Relaxed structures: Fd-3m MgIn2S4(100) on I41/a CaMoO4(001)

1 cell of MgIn2S4(100) on 2 of CaMoO4(001), with [01-1] along [110]; the film is strained by −3.2% and −3.2% in the plane and +4.3% along its normal. The learned potential PET-MAD placed the film on the substrate, for up to three pairs of terminations. DFT then relaxed up to 6 Å on each side of the interface, with the rest of the substrate held and the rest of the film rigid, and the same atoms of each slab alone.

The interface (14 Ca, 14 In, 7 Mg, 14 Mo, 56 O and 28 S atoms), relaxed in r2SCAN+rVV10:
133
Lattice="5.2092 5.2092 0 -5.2092 5.2092 0 0 0 53.76" pbc="T T F"
O -0.882 1.164 6.616
O 0.876 4.057 6.614
O -0.882 6.373 6.616
O 0.876 9.266 6.614
Mo -0.004 0.004 7.589
Ca 2.602 2.605 7.643
Mo -0.004 5.213 7.589
Ca 2.602 7.814 7.643
O -1.286 4.317 8.492
O 3.923 4.317 8.492
O -3.926 6.103 8.493
O 1.283 6.103 8.493
O -1.254 1.758 9.428
O 1.255 3.451 9.431
O -1.254 6.967 9.428
O 1.255 8.66 9.431
Mo 0 2.604 10.371
Ca -2.607 5.21 10.366
Ca 2.603 5.21 10.366
Mo 0 7.814 10.371
O 0.802 1.357 11.342
O -0.803 3.852 11.342
O 0.802 6.566 11.342
O -0.803 9.061 11.342
O -3.404 3.867 12.252
O 1.805 3.866 12.252
O -1.805 6.552 12.252
O 3.404 6.552 12.252
Ca 0 0 13.22
Mo -2.605 2.605 13.22
Mo 2.605 2.605 13.22
Ca 0 5.209 13.22
O 1.343 1.805 14.188
O -1.343 3.404 14.188
O 1.343 7.015 14.188
O -1.343 8.613 14.188
O -3.866 4.41 15.078
O 1.343 4.41 15.078
O -1.343 6.008 15.078
O 3.866 6.008 15.078
Ca 0 2.605 16.046
Mo -2.605 5.209 16.046
Mo 2.605 5.209 16.046
Ca 0 7.814 16.046
O -1.805 3.947 17.014
O 3.404 3.947 17.014
O -3.404 6.471 17.014
O 1.805 6.471 17.014
O -0.799 1.262 17.904
O 0.799 3.947 17.904
O -0.799 6.471 17.904
O 0.799 9.156 17.904
Mo 0 0 18.872
Ca -2.605 2.605 18.872
Ca 2.605 2.605 18.872
Mo 0 5.209 18.872
O -1.262 4.41 19.84
O 3.947 4.41 19.84
O -3.947 6.008 19.84
O 1.262 6.008 19.84
O -1.247 1.802 20.742
O 1.251 3.407 20.748
O -1.258 7.009 20.72
O 1.253 8.63 20.72
Mo -0.006 2.614 21.719
Ca -2.609 5.222 21.706
Ca 2.596 5.219 21.704
Mo -0.007 7.827 21.677
O 0.819 6.593 22.65
O -0.843 9.059 22.648
O 0.827 1.384 22.704
O -0.829 3.87 22.669
O 3.435 6.532 23.545
O 1.762 3.92 23.588
O -3.449 3.96 23.556
O -1.784 6.489 23.578
Mo -2.59 2.655 24.444
Mo 2.585 2.588 24.467
Ca 5.14 5.178 24.491
Ca 0.042 5.285 24.506
O 1.39 7.151 25.425
O -1.387 8.523 25.423
O 1.387 1.799 25.543
O -1.368 3.455 25.459
S 4.225 5.732 27.129
In 0.057 2.61 27.221
S 0.66 4.853 27.216
Mg 2.397 5.555 28.653
S 1.134 1.741 29.841
S -1.707 4.337 29.813
S 1.009 7.004 30.202
S 3.7 4.199 30.284
In -4.173 4.426 30.282
In -1.56 6.798 30.305
Mg -0.291 3.062 31.386
S -4.224 4.294 32.853
In 3.612 4.324 32.919
S -1.49 6.945 32.856
In 1.1 6.922 32.883
S -1.559 1.699 33.032
S 1.048 4.349 33.035
Mg -2.868 5.635 34.325
S 3.6 4.357 35.594
S 1.078 6.907 35.595
In -1.567 1.725 35.727
In 1.038 4.329 35.729
S 0.996 1.752 35.864
S -1.526 4.303 35.864
Mg -0.264 8.239 37.134
S -1.539 1.769 38.398
S 1.012 4.29 38.401
In 1.037 1.727 38.537
In -1.567 4.331 38.534
S -4.142 4.374 38.671
S -1.595 6.893 38.669
Mg 2.341 5.635 39.938
S 1.042 1.762 41.175
S -1.663 4.415 41.211
In -4.239 4.436 41.347
S 0.957 7.065 41.283
In -1.621 7.018 41.369
S 3.64 4.385 41.617
Mg -0.432 2.904 42.695
In 1.065 6.969 43.775
S -1.474 6.952 43.991
S -4.212 4.357 44.063
S 0.968 4.393 44.107
S -1.747 1.847 44.462
In 3.648 4.38 44.466
Mg -1.979 4.733 45.14
In 0.979 4.292 46.691
S 3.298 4.031 46.926
S -1.183 4.751 47.39

The strained slab of Fd-3m MgIn2S4(100) alone (14 In, 7 Mg and 28 S atoms), relaxed in r2SCAN+rVV10:
49
Lattice="5.2092 5.2092 0 -5.2092 5.2092 0 0 0 33.6" pbc="T T F"
S 0.726 4.817 6.533
S 4.426 5.896 7.188
In 0.015 2.908 7.609
Mg 2.057 5.883 8.193
S -2.236 4.866 9.365
In -4.845 4.928 9.486
S 0.575 7.495 9.692
S 0.626 2.274 9.973
S 3.103 4.61 10.031
In -1.962 7.248 10.046
Mg -0.946 3.746 11.183
S -4.664 4.798 12.377
In 0.664 7.479 12.545
In 3.193 4.798 12.624
S -1.92 7.404 12.566
S -2.027 2.187 12.719
S 0.591 4.902 12.711
Mg -3.387 6.117 13.988
S 3.081 4.84 15.257
S 0.559 7.39 15.258
In -2.086 2.208 15.39
In 0.519 4.812 15.392
S 0.477 2.235 15.526
S -2.045 4.786 15.526
Mg -0.783 8.722 16.796
S -2.058 2.251 18.061
S 0.493 4.772 18.064
In 0.518 2.209 18.2
In -2.086 4.814 18.196
S -4.661 4.856 18.334
S -2.114 7.375 18.331
Mg 1.822 6.117 19.601
S 0.523 2.245 20.838
S -2.182 4.898 20.874
S 0.438 7.548 20.945
In -4.758 4.918 21.009
In -2.14 7.5 21.031
S 3.12 4.867 21.28
Mg -0.952 3.387 22.358
In 0.546 7.452 23.438
S -4.731 4.84 23.726
S -1.993 7.434 23.654
S 0.449 4.876 23.77
S -2.266 2.33 24.125
In 3.129 4.862 24.129
Mg -2.498 5.215 24.803
In 0.46 4.774 26.354
S 2.779 4.513 26.589
S -1.702 5.234 27.052
